Relaxed structures: P41212 SiO2(001) on P4/nmm Ba2OTe(001)

5 cells of SiO2(001) on 5 of Ba2OTe(001), with [1-20] along [120]; the film is strained by +1.8% and +1.8% in the plane and −1.1% along its normal. The learned potential PET-MAD placed the film on the substrate, for up to three pairs of terminations. DFT then relaxed up to 6 Å on each side of the interface, with the rest of the substrate held and the rest of the film rigid, and the same atoms of each slab alone.

The interface (40 Ba, 130 O, 55 Si and 20 Te atoms), relaxed in r2SCAN+rVV10:
245
Lattice="5.0417 10.0835 0 -10.0835 5.0417 0 0 0 50.4" pbc="T T F"
Ba -5.038 2.524 6.92
Ba 0.003 2.524 6.92
Ba -5.038 7.565 6.92
Ba 0.003 7.565 6.92
Ba -5.038 12.607 6.92
Te -7.561 5.045 7.242
Te -2.519 5.045 7.242
Te 2.523 5.045 7.242
Te -2.519 10.087 7.242
Te 2.523 10.087 7.242
O -5.037 2.526 9.3
O 0.005 2.526 9.3
O -5.037 7.567 9.3
O 0.005 7.567 9.3
O -5.037 12.609 9.3
Ba -2.528 2.521 10.201
Ba -5.048 5.042 10.206
Ba -0.006 5.042 10.206
Ba -7.57 7.563 10.201
Ba -2.528 7.563 10.201
Ba 2.514 7.563 10.201
Ba -5.048 10.083 10.206
Ba -0.006 10.083 10.206
Ba 5.036 10.083 10.206
Ba -2.528 12.605 10.201
O -7.563 5.042 11.082
O -2.521 5.042 11.082
O 2.521 5.042 11.082
O -2.521 10.084 11.082
O 2.521 10.084 11.082
Te -5.042 2.521 13.167
Te 0 2.521 13.167
Te -5.042 7.563 13.167
Te 0 7.563 13.167
Te -5.042 12.604 13.167
Ba -7.563 5.042 13.521
Ba -2.521 5.042 13.521
Ba 2.521 5.042 13.521
Ba -2.521 10.084 13.521
Ba 2.521 10.084 13.521
Ba -5.042 2.521 16.835
Ba 0 2.521 16.835
Ba -5.042 7.563 16.835
Ba 0 7.563 16.835
Ba -5.042 12.604 16.835
Te -7.563 5.042 17.19
Te -2.521 5.042 17.19
Te 2.521 5.042 17.19
Te -2.521 10.084 17.19
Te 2.521 10.084 17.19
O -5.042 2.521 19.274
O 0 2.521 19.274
O -5.042 7.563 19.274
O 0 7.563 19.274
O -5.042 12.604 19.274
Ba 2.49 7.506 20.041
Ba -7.518 7.677 20.093
Ba -4.98 10.086 20.093
Ba -0.029 10.073 20.114
Ba -0.017 0.016 20.166
Ba -0.109 5.014 20.196
Ba -5.087 5.061 20.192
Ba -2.569 7.535 20.164
Ba -2.635 2.434 20.255
Ba -2.461 12.677 20.259
O -2.539 10.107 20.954
O -2.58 4.97 21.102
O -7.63 5.266 21.068
O 2.543 9.827 21.077
O 2.382 5.111 21.159
Te -4.938 7.86 22.805
Te -0.024 12.293 22.864
Te -0.247 7.349 23.345
Te -0.618 2.309 23.401
Ba -2.471 10.024 23.446
Ba -7.501 5.714 23.546
Te -4.558 12.791 23.533
Ba -2.973 4.971 23.593
Ba 2.261 9.847 23.621
Ba -7.366 10.193 23.592
O -5.272 4.988 24.587
O -7.924 8.051 24.854
Si -0.145 8.339 25.747
O 1.148 9.201 25.798
Si -3.355 12.728 25.766
Si -0.986 1.897 25.864
O -7.077 3.563 25.906
Si -5.759 4.568 26.01
O -1.551 9.159 26.07
O -2.502 2.397 26.219
Si 1.568 3.451 26.24
O -3.026 11.191 26.204
O 1.35 5.086 26.266
O 4.152 10.418 26.378
O 0.116 2.789 26.633
O -6.377 5.888 26.744
O -0.263 7.074 26.765
O -4.518 13.229 26.753
O -4.559 3.958 26.913
Si -2.136 10.209 27.167
Si -3.263 3.175 27.438
Si 0.852 6.118 27.423
O -7.511 8.205 27.473
Si -5.199 14.491 27.48
Si -6.386 7.104 27.789
O 2.112 6.974 27.94
O -4.963 7.841 27.902
O -0.995 11.093 27.884
O -2.146 4.177 28.037
O -9.065 5.32 28.119
O -3.004 9.476 28.32
O -3.778 2.208 28.613
O 3.929 8.759 28.592
O 0.155 5.352 28.657
Si 3.058 7.487 29.141
Si -3.99 8.412 29.055
Si 0.017 11.397 29.112
Si -1.015 4.376 29.178
O -6.821 6.466 29.211
Si -8.04 5.421 29.368
O -0.271 2.998 29.607
O -7.365 3.984 29.607
O 0.701 10.037 29.614
O -3.171 7.149 29.652
O -6.195 11.241 29.676
O -4.833 9.101 30.263
O -0.781 12.113 30.33
O -1.778 5.021 30.449
O 2.208 8.035 30.399
O -8.904 5.931 30.615
Si 0.124 2.075 30.867
Si -2.901 6.108 30.867
Si 1.132 9.133 30.867
Si -5.926 10.142 30.867
Si -1.893 13.167 30.867
O -1.226 1.316 31.324
O -4.251 5.349 31.324
O -0.218 8.374 31.324
O -7.276 9.383 31.324
O -3.243 12.408 31.324
O 0.718 2.925 32.105
O -6.34 3.933 32.105
O -2.307 6.958 32.105
O 1.726 9.983 32.105
O -5.332 10.992 32.105
Si 1.824 4.008 32.562
Si -5.234 5.017 32.562
Si -1.201 8.042 32.562
Si 2.833 11.067 32.562
Si -4.226 12.075 32.562
O -2.967 2.334 33.02
O 1.066 5.359 33.02
O -5.992 6.367 33.02
O -1.959 9.393 33.02
O -4.984 13.426 33.02
O -4.387 4.42 33.8
O -0.354 7.445 33.8
O -7.412 8.453 33.8
O 3.68 10.47 33.8
O -3.379 11.478 33.8
Si -3.3 3.317 34.258
Si 0.733 6.342 34.258
Si -6.325 7.35 34.258
Si -2.292 10.375 34.258
Si -5.317 14.408 34.258
O -1.95 4.077 34.715
O -9.009 5.086 34.715
O 2.083 7.102 34.715
O -4.975 8.111 34.715
O -0.942 11.136 34.715
O -3.895 2.468 35.496
O 0.138 5.493 35.496
O -6.92 6.501 35.496
O 4.172 8.518 35.496
O -2.887 9.526 35.496
Si -0.967 4.407 35.953
Si -8.025 5.416 35.953
Si 3.066 7.433 35.953
Si -3.992 8.441 35.953
Si 0.041 11.466 35.953
O -0.21 3.055 36.408
O -7.268 4.064 36.408
O -3.235 7.089 36.408
O 0.799 10.114 36.408
O -6.26 11.122 36.408
O -1.813 5.005 37.192
O -8.872 6.013 37.192
O 2.22 8.03 37.192
O -4.839 9.038 37.192
O -0.805 12.063 37.192
Si 0.124 2.075 37.648
Si -2.901 6.108 37.648
Si 1.132 9.133 37.648
Si -5.926 10.142 37.648
Si -1.893 13.167 37.648
O -1.226 1.316 38.105
O -4.251 5.349 38.105
O -0.218 8.374 38.105
O -7.276 9.383 38.105
O -3.243 12.408 38.105
O 0.732 2.908 38.893
O -6.326 3.916 38.893
O -2.293 6.941 38.893
O 1.74 9.966 38.893
O -5.318 10.974 38.893
Si 1.845 3.985 39.351
Si -5.213 4.993 39.351
Si -1.18 8.018 39.351
Si 2.853 11.043 39.351
Si -4.205 12.052 39.351
O -2.943 2.288 39.86
O 1.09 5.314 39.86
O -5.968 6.322 39.86
O -1.935 9.347 39.86
O -4.96 13.38 39.86
O -4.344 4.391 40.567
O -0.31 7.416 40.567
O -7.369 8.424 40.567
O 3.723 10.441 40.567
O -3.336 11.449 40.567
Si -3.313 3.261 41.087
Si 0.72 6.286 41.087
Si -6.338 7.295 41.087
Si -2.305 10.32 41.087
Si -5.33 14.353 41.087
O -1.947 3.945 41.617
O -9.006 4.954 41.617
O 2.086 6.97 41.617
O -4.972 7.979 41.617
O -0.939 11.004 41.617
O -4.044 2.461 42.29
O -0.01 5.486 42.29
O -7.069 6.495 42.29
O 4.023 8.511 42.29
O -3.035 9.52 42.29
Si -1.553 5.164 42.596
Si -8.611 6.172 42.596
Si 2.481 8.189 42.596
Si -4.578 9.197 42.596
Si -0.544 12.222 42.596
O 0.511 1.886 43.482
O -2.514 5.92 43.482
O 1.52 8.944 43.482
O -5.539 9.953 43.482
O -1.505 12.978 43.482

The strained slab of P41212 SiO2(001) alone (110 O and 55 Si atoms), relaxed in r2SCAN+rVV10:
165
Lattice="5.0417 10.0835 0 -10.0835 5.0417 0 0 0 33.6" pbc="T T F"
O 0.239 2.415 7.978
O -1.843 13.52 8.004
Si -0.776 1.765 9.137
O 1.071 9.51 9.054
O -2.286 2.296 9.174
Si 1.146 3.148 9.167
Si -5.934 4.115 9.197
O 1.097 4.753 9.209
Si -0.105 8.569 9.208
O 4.164 10.253 9.247
O -2.91 11.201 9.229
Si -2.813 12.807 9.158
O -4.35 13.267 9.219
O -4.382 3.725 9.254
O -5.954 5.716 9.311
O -7.382 7.823 9.311
O -1.659 8.944 9.307
O -0.092 6.987 9.38
Si -3.258 3.063 10.204
Si -6.395 6.951 10.25
Si -2.29 10.111 10.242
Si -5.22 14.207 10.207
O 0.173 2.466 10.311
Si 0.744 5.919 10.261
O -1.833 13.449 10.336
O -5.148 7.801 10.808
O 2.006 6.664 10.895
O -2.328 4.104 11.022
O -9.243 4.915 11.144
O -1.114 10.811 11.053
O 3.872 8.365 11.183
O -4.009 2.217 11.344
O -3.303 9.472 11.305
O -0.122 5.381 11.494
O -7.163 6.458 11.568
Si 2.949 7.336 12.015
Si -4.197 8.326 12.015
Si -1.174 4.344 12.13
Si -0.052 11.389 12.094
Si -8.159 5.377 12.207
O -3.305 7.112 12.621
O -0.383 3.071 12.699
O -7.32 4.138 12.735
O 0.755 10.134 12.669
O -6.25 11.195 12.667
O 2.144 8.061 13.229
O -4.971 9.01 13.265
O -0.816 12.142 13.305
O -1.847 5.037 13.42
O -8.889 6.052 13.462
Si 0.084 2.074 13.866
Si -2.941 6.107 13.866
Si 1.093 9.132 13.866
Si -5.966 10.14 13.866
Si -1.932 13.166 13.866
O -1.266 1.315 14.324
O -4.291 5.348 14.324
O -0.257 8.373 14.324
O -7.316 9.382 14.324
O -3.282 12.406 14.324
O 0.678 2.924 15.104
O -6.38 3.932 15.104
O -2.347 6.957 15.104
O 1.687 9.982 15.104
O -5.372 10.99 15.104
Si 1.785 4.007 15.562
Si -5.274 5.016 15.562
Si -1.24 8.041 15.562
Si 2.793 11.066 15.562
Si -4.265 12.074 15.562
O -3.007 2.333 16.019
O 1.027 5.358 16.019
O -6.032 6.366 16.019
O -1.998 9.391 16.019
O -5.023 13.425 16.019
O -4.427 4.418 16.799
O -0.393 7.444 16.799
O -7.452 8.452 16.799
O 3.64 10.469 16.799
O -3.418 11.477 16.799
Si -3.34 3.315 17.258
Si 0.694 6.34 17.258
Si -6.365 7.349 17.258
Si -2.331 10.374 17.258
Si -5.356 14.407 17.258
O -1.99 4.076 17.715
O -9.048 5.084 17.715
O 2.043 7.101 17.715
O -5.015 8.11 17.715
O -0.982 11.135 17.715
O -3.935 2.467 18.496
O 0.099 5.492 18.496
O -6.96 6.5 18.496
O 4.132 8.517 18.496
O -2.926 9.525 18.496
Si -1.007 4.406 18.953
Si -8.065 5.415 18.953
Si 3.027 7.431 18.953
Si -4.032 8.44 18.953
Si 0.002 11.465 18.953
O -0.249 3.054 19.408
O -7.308 4.062 19.408
O -3.274 7.088 19.408
O 0.759 10.113 19.408
O -6.299 11.121 19.408
O -1.853 5.003 20.192
O -8.912 6.012 20.192
O 2.18 8.029 20.192
O -4.878 9.037 20.192
O -0.845 12.062 20.192
Si 0.084 2.074 20.648
Si -2.941 6.107 20.648
Si 1.093 9.132 20.648
Si -5.966 10.14 20.648
Si -1.932 13.166 20.648
O -1.266 1.315 21.105
O -4.291 5.348 21.105
O -0.257 8.373 21.105
O -7.316 9.382 21.105
O -3.282 12.406 21.105
O 0.693 2.906 21.892
O -6.366 3.915 21.892
O -2.332 6.94 21.892
O 1.701 9.965 21.892
O -5.357 10.973 21.892
Si 1.805 3.984 22.351
Si -5.253 4.992 22.351
Si -1.22 8.017 22.351
Si 2.814 11.042 22.351
Si -4.245 12.05 22.351
O -2.983 2.287 22.86
O 1.051 5.312 22.86
O -6.008 6.321 22.86
O -1.974 9.346 22.86
O -4.999 13.379 22.86
O -4.383 4.39 23.567
O -0.35 7.415 23.567
O -7.408 8.423 23.567
O 3.683 10.44 23.567
O -3.375 11.448 23.567
Si -3.353 3.26 24.087
Si 0.681 6.285 24.087
Si -6.378 7.293 24.087
Si -2.344 10.318 24.087
Si -5.369 14.352 24.087
O -1.987 3.944 24.617
O -9.045 4.952 24.617
O 2.047 6.969 24.617
O -5.012 7.978 24.617
O -0.978 11.003 24.617
O -4.083 2.46 25.289
O -0.05 5.485 25.289
O -7.108 6.494 25.289
O 3.984 8.51 25.289
O -3.075 9.519 25.289
Si -1.592 5.162 25.596
Si -8.65 6.171 25.596
Si 2.441 8.188 25.596
Si -4.617 9.196 25.596
Si -0.584 12.221 25.596
O 0.472 1.885 26.482
O -2.553 5.918 26.482
O 1.48 8.943 26.482
O -5.578 9.952 26.482
O -1.545 12.977 26.482

The interface (40 Ba, 130 O, 55 Si and 20 Te atoms), relaxed in r2SCAN+rVV10:
245
Lattice="5.0417 10.0835 0 -10.0835 5.0417 0 0 0 50.4" pbc="T T F"
Ba -5.038 2.524 7.031
Ba 0.003 2.524 7.031
Ba -5.038 7.565 7.031
Ba 0.003 7.565 7.031
Ba -5.038 12.607 7.031
Te -7.561 5.045 7.353
Te -2.519 5.045 7.353
Te 2.523 5.045 7.353
Te -2.519 10.087 7.353
Te 2.523 10.087 7.353
O -5.037 2.526 9.411
O 0.005 2.526 9.411
O -5.037 7.567 9.411
O 0.005 7.567 9.411
O -5.037 12.609 9.411
Ba -2.528 2.521 10.313
Ba -5.048 5.042 10.317
Ba -0.006 5.042 10.317
Ba -7.57 7.563 10.313
Ba -2.528 7.563 10.313
Ba 2.514 7.563 10.313
Ba -5.048 10.083 10.317
Ba -0.006 10.083 10.317
Ba 5.036 10.083 10.317
Ba -2.528 12.605 10.313
O -7.563 5.042 11.194
O -2.521 5.042 11.194
O 2.521 5.042 11.194
O -2.521 10.084 11.194
O 2.521 10.084 11.194
Te -5.042 2.521 13.278
Te 0 2.521 13.278
Te -5.042 7.563 13.278
Te 0 7.563 13.278
Te -5.042 12.604 13.278
Ba -7.563 5.042 13.632
Ba -2.521 5.042 13.632
Ba 2.521 5.042 13.632
Ba -2.521 10.084 13.632
Ba 2.521 10.084 13.632
Ba -5.042 2.521 16.947
Ba 0 2.521 16.947
Ba -5.042 7.563 16.947
Ba 0 7.563 16.947
Ba -5.042 12.604 16.947
Te -7.563 5.042 17.301
Te -2.521 5.042 17.301
Te 2.521 5.042 17.301
Te -2.521 10.084 17.301
Te 2.521 10.084 17.301
O -5.042 2.521 19.386
O 0 2.521 19.386
O -5.042 7.563 19.386
O 0 7.563 19.386
O -5.042 12.604 19.386
Ba -5.052 10.058 20.137
Ba -2.523 12.631 20.115
Ba -7.603 7.437 20.249
Ba -0.008 10.087 20.205
Ba 0.057 5.021 20.277
Ba -2.432 7.547 20.294
Ba 2.454 7.548 20.333
Ba 4.938 10.1 20.314
Ba -2.465 2.579 20.405
Ba -4.94 5.068 20.389
O -7.471 4.91 21.147
O -7.46 9.997 21.089
O 2.438 10.12 21.214
O -2.64 10.235 21.207
O -2.419 5.104 21.295
Te -0.064 7.754 22.786
Te 0.014 2.307 23.062
Ba -7.498 9.69 23.556
Ba -2.586 9.966 23.639
Te -5.343 12.652 23.644
Te -4.554 2.944 23.683
Ba -7.728 4.804 23.658
Te -4.978 7.275 23.726
Ba 2.133 10.078 23.724
Ba -1.793 5.16 23.875
O 0.879 5.615 24.968
O -0.521 10.277 25.064
O -7.404 5.872 25.803
Si -6.31 6.971 25.953
Si 4.076 8.211 26.025
Si -3.892 2.696 26.13
Si 1.263 6.461 26.231
O 2.648 7.442 26.176
O -6.936 8.477 26.272
O 3.836 9.823 26.31
Si -1.044 10.835 26.432
O -2.578 11.495 26.356
O -2.457 1.974 26.516
O -3.786 4.271 26.532
O -0.042 7.361 26.623
O -0.015 12.014 26.97
O -4.745 12.885 26.97
O -5.191 6.56 27.073
Si -1.415 1.008 27.354
O 1.616 5.419 27.443
O -1.299 9.636 27.517
Si -7.41 9.263 27.631
Si -3.378 12.239 27.575
Si -4.317 5.336 27.657
Si -0.346 8.375 27.833
O -0.091 1.805 27.871
O -2.98 6.058 28.19
O 1.087 9.014 28.167
O -6.051 9.954 28.151
O -2.294 13.245 28.228
O -8.048 8.221 28.674
O -5.091 4.466 28.778
O 3.029 10.543 28.757
O -3.88 11.3 28.781
O -0.971 7.559 29.07
Si 0.856 2.19 29.166
Si -6.151 3.364 29.326
Si -5.049 10.343 29.333
Si -2.025 6.398 29.436
Si 2.043 9.425 29.37
O -1.248 5.053 29.832
O -8.457 5.939 29.765
O 2.833 8.099 29.83
O -4.289 9.002 29.789
O -0.338 12.094 29.807
O 0.043 2.905 30.388
O -5.883 11.017 30.549
O -6.864 3.976 30.639
O 1.191 10.025 30.596
O -2.906 6.91 30.678
Si -0.946 4.028 31.035
Si -8.004 5.037 31.035
Si 3.088 7.053 31.035
Si -3.971 8.062 31.035
Si 0.063 11.087 31.035
O -2.296 3.269 31.492
O 1.738 6.295 31.492
O -5.321 7.303 31.492
O -1.287 10.328 31.492
O -4.312 14.361 31.492
O -0.352 4.878 32.273
O -7.41 5.887 32.273
O 3.682 7.903 32.273
O -3.377 8.912 32.273
O 0.657 11.937 32.273
Si -3.279 2.937 32.73
Si 0.755 5.962 32.73
Si -6.304 6.97 32.73
Si -2.27 9.995 32.73
Si -5.296 14.029 32.73
O -4.037 4.288 33.188
O -0.003 7.313 33.188
O -7.062 8.321 33.188
O 4.03 10.338 33.188
O -3.028 11.346 33.188
O -2.432 2.34 33.968
O 1.602 5.365 33.968
O -5.457 6.373 33.968
O -1.423 9.398 33.968
O -4.448 13.432 33.968
Si -1.345 1.237 34.426
Si -4.37 5.27 34.426
Si -0.336 8.295 34.426
Si -7.395 9.303 34.426
Si -3.362 12.329 34.426
O 0.005 1.997 34.883
O -3.02 6.031 34.883
O 1.013 9.056 34.883
O -6.045 10.064 34.883
O -2.012 13.089 34.883
O -4.965 4.421 35.664
O -0.932 7.447 35.664
O -7.99 8.455 35.664
O 3.102 10.472 35.664
O -3.957 11.48 35.664
Si 0.988 2.328 36.121
Si -6.07 3.336 36.121
Si -2.037 6.361 36.121
Si 1.997 9.386 36.121
Si -5.062 10.394 36.121
O -1.279 5.009 36.576
O -8.338 6.017 36.576
O 2.754 8.034 36.576
O -4.305 9.042 36.576
O -0.271 12.067 36.576
O 0.142 2.925 37.36
O -6.917 3.933 37.36
O -2.883 6.958 37.36
O 1.15 9.983 37.36
O -5.908 10.992 37.36
Si -0.946 4.028 37.816
Si -8.004 5.037 37.816
Si 3.088 7.053 37.816
Si -3.971 8.062 37.816
Si 0.063 11.087 37.816
O -2.296 3.269 38.273
O 1.738 6.295 38.273
O -5.321 7.303 38.273
O -1.287 10.328 38.273
O -4.312 14.361 38.273
O -0.358 4.884 39.057
O -7.417 5.892 39.057
O 3.675 7.909 39.057
O -3.384 8.917 39.057
O 0.65 11.942 39.057
Si -3.269 2.928 39.514
Si 0.765 5.953 39.514
Si -6.294 6.961 39.514
Si -2.26 9.986 39.514
Si -5.285 14.02 39.514
O -4.011 4.283 39.984
O 0.023 7.308 39.984
O -7.036 8.316 39.984
O 4.056 10.333 39.984
O -3.002 11.341 39.984
O -2.44 2.309 40.752
O 1.593 5.334 40.752
O -5.465 6.342 40.752
O -1.432 9.367 40.752
O -4.457 13.4 40.752
Si -1.37 1.208 41.231
Si -4.395 5.241 41.231
Si -0.362 8.266 41.231
Si -7.42 9.275 41.231
Si -3.387 12.3 41.231
O -0.053 2 41.734
O -3.078 6.034 41.734
O 0.955 9.059 41.734
O -6.103 10.067 41.734
O -2.07 13.092 41.734
O -4.99 4.316 42.418
O -0.957 7.341 42.418
O -8.015 8.35 42.418
O 3.077 10.366 42.418
O -3.982 11.375 42.418
Si -5.773 2.933 42.614
Si -1.74 5.957 42.614
Si -8.798 6.966 42.614
Si 2.293 8.983 42.614
Si -4.765 9.991 42.614
O -1.248 4.747 43.374
O -8.307 5.755 43.374
O 2.785 7.772 43.374
O -4.274 8.78 43.374
O -0.24 11.805 43.374

The strained slab of P41212 SiO2(001) alone (110 O and 55 Si atoms), relaxed in r2SCAN+rVV10:
165
Lattice="5.0417 10.0835 0 -10.0835 5.0417 0 0 0 33.6" pbc="T T F"
O 2.078 6.072 7.289
O 0.225 11.509 8.204
Si 1.742 6.368 8.741
O -7.871 5.359 9.223
O 0.373 7.152 9.201
Si -3.954 2.229 9.38
O -4.06 3.836 9.39
Si -6.799 6.413 9.417
O 2.979 7.437 9.416
O -6.983 7.994 9.424
Si -0.796 10.869 9.363
O -2.316 11.415 9.363
O 4.136 9.895 9.544
Si -5.865 13.376 9.479
O -2.391 1.894 9.593
O -0.977 9.295 9.565
O -4.409 12.842 9.599
O -5.26 6.133 9.755
O 1.717 5.174 9.885
Si -0.181 8.106 10.336
Si -1.369 1.053 10.506
Si -4.344 5.005 10.475
Si -7.4 9.136 10.507
O 0.135 11.604 10.527
Si -3.212 12.16 10.467
O -0.121 1.913 11.029
O -3.021 5.733 11.005
O -6.071 9.873 11.049
O 1.019 8.864 11.111
O -2.277 13.192 11.253
O -1.097 7.39 11.469
O -3.953 11.28 11.592
O -5.1 4.399 11.761
O -8.098 8.364 11.75
O 2.964 10.491 11.799
Si -2.07 6.311 12.178
Si -5.092 10.327 12.23
Si 0.892 2.26 12.256
Si -6.159 3.34 12.348
Si 1.939 9.35 12.312
O -1.242 5.061 12.798
O -8.397 5.98 12.754
O 2.799 8.079 12.801
O -4.325 9.046 12.801
O -0.355 12.124 12.882
O -2.898 6.995 13.406
O -5.894 11.048 13.444
O 0.092 2.896 13.508
O 1.115 9.969 13.543
O -6.867 3.981 13.64
Si -0.941 4.029 14.014
Si -8 5.037 14.014
Si 3.092 7.054 14.014
Si -3.966 8.062 14.014
Si 0.067 11.087 14.014
O -2.291 3.27 14.472
O 1.742 6.295 14.472
O -5.316 7.303 14.472
O -1.283 10.329 14.472
O -4.308 14.362 14.472
O -0.347 4.879 15.252
O -7.406 5.887 15.252
O 3.686 7.904 15.252
O -3.372 8.912 15.252
O 0.661 11.937 15.252
Si -3.274 2.938 15.709
Si 0.759 5.963 15.709
Si -6.299 6.971 15.709
Si -2.266 9.996 15.709
Si -5.291 14.029 15.709
O -4.032 4.288 16.167
O 0.001 7.313 16.167
O -7.057 8.322 16.167
O 4.035 10.338 16.167
O -3.024 11.347 16.167
O -2.427 2.34 16.947
O 1.606 5.365 16.947
O -5.452 6.374 16.947
O -1.419 9.399 16.947
O -4.444 13.432 16.947
Si -1.34 1.237 17.406
Si -4.365 5.271 17.406
Si -0.332 8.296 17.406
Si -7.391 9.304 17.406
Si -3.357 12.329 17.406
O 0.01 1.998 17.863
O -3.015 6.031 17.863
O 1.018 9.056 17.863
O -6.041 10.065 17.863
O -2.007 13.09 17.863
O -4.96 4.422 18.644
O -0.927 7.447 18.644
O -7.985 8.455 18.644
O 3.106 10.472 18.644
O -3.952 11.48 18.644
Si 0.993 2.328 19.101
Si -6.066 3.337 19.101
Si -2.032 6.362 19.101
Si 2.001 9.387 19.101
Si -5.057 10.395 19.101
O -1.275 5.01 19.556
O -8.333 6.018 19.556
O 2.758 8.034 19.556
O -4.3 9.043 19.556
O -0.267 12.068 19.556
O 0.146 2.925 20.34
O -6.912 3.934 20.34
O -2.879 6.959 20.34
O 1.155 9.984 20.34
O -5.904 10.992 20.34
Si -0.941 4.029 20.795
Si -8 5.037 20.795
Si 3.092 7.054 20.795
Si -3.966 8.062 20.795
Si 0.067 11.087 20.795
O -2.291 3.27 21.253
O 1.742 6.295 21.253
O -5.316 7.303 21.253
O -1.283 10.329 21.253
O -4.308 14.362 21.253
O -0.354 4.885 22.036
O -7.412 5.893 22.036
O 3.679 7.91 22.036
O -3.379 8.918 22.036
O 0.654 11.943 22.036
Si -3.264 2.929 22.493
Si 0.769 5.954 22.493
Si -6.289 6.962 22.493
Si -2.256 9.987 22.493
Si -5.281 14.02 22.493
O -4.006 4.283 22.963
O 0.027 7.309 22.963
O -7.031 8.317 22.963
O 4.06 10.334 22.963
O -2.998 11.342 22.963
O -2.436 2.309 23.731
O 1.597 5.334 23.731
O -5.461 6.343 23.731
O -1.428 9.368 23.731
O -4.453 13.401 23.731
Si -1.366 1.208 24.21
Si -4.391 5.242 24.21
Si -0.357 8.267 24.21
Si -7.416 9.275 24.21
Si -3.382 12.3 24.21
O -0.049 2.001 24.713
O -3.074 6.034 24.713
O 0.96 9.059 24.713
O -6.099 10.068 24.713
O -2.066 13.093 24.713
O -4.985 4.317 25.398
O -0.952 7.342 25.398
O -8.01 8.35 25.398
O 3.081 10.367 25.398
O -3.977 11.375 25.398
Si -5.769 2.933 25.594
Si -1.736 5.958 25.594
Si -8.794 6.966 25.594
Si 2.298 8.983 25.594
Si -4.761 9.992 25.594
O -1.244 4.747 26.354
O -8.302 5.756 26.354
O 2.79 7.772 26.354
O -4.269 8.781 26.354
O -0.236 11.806 26.354
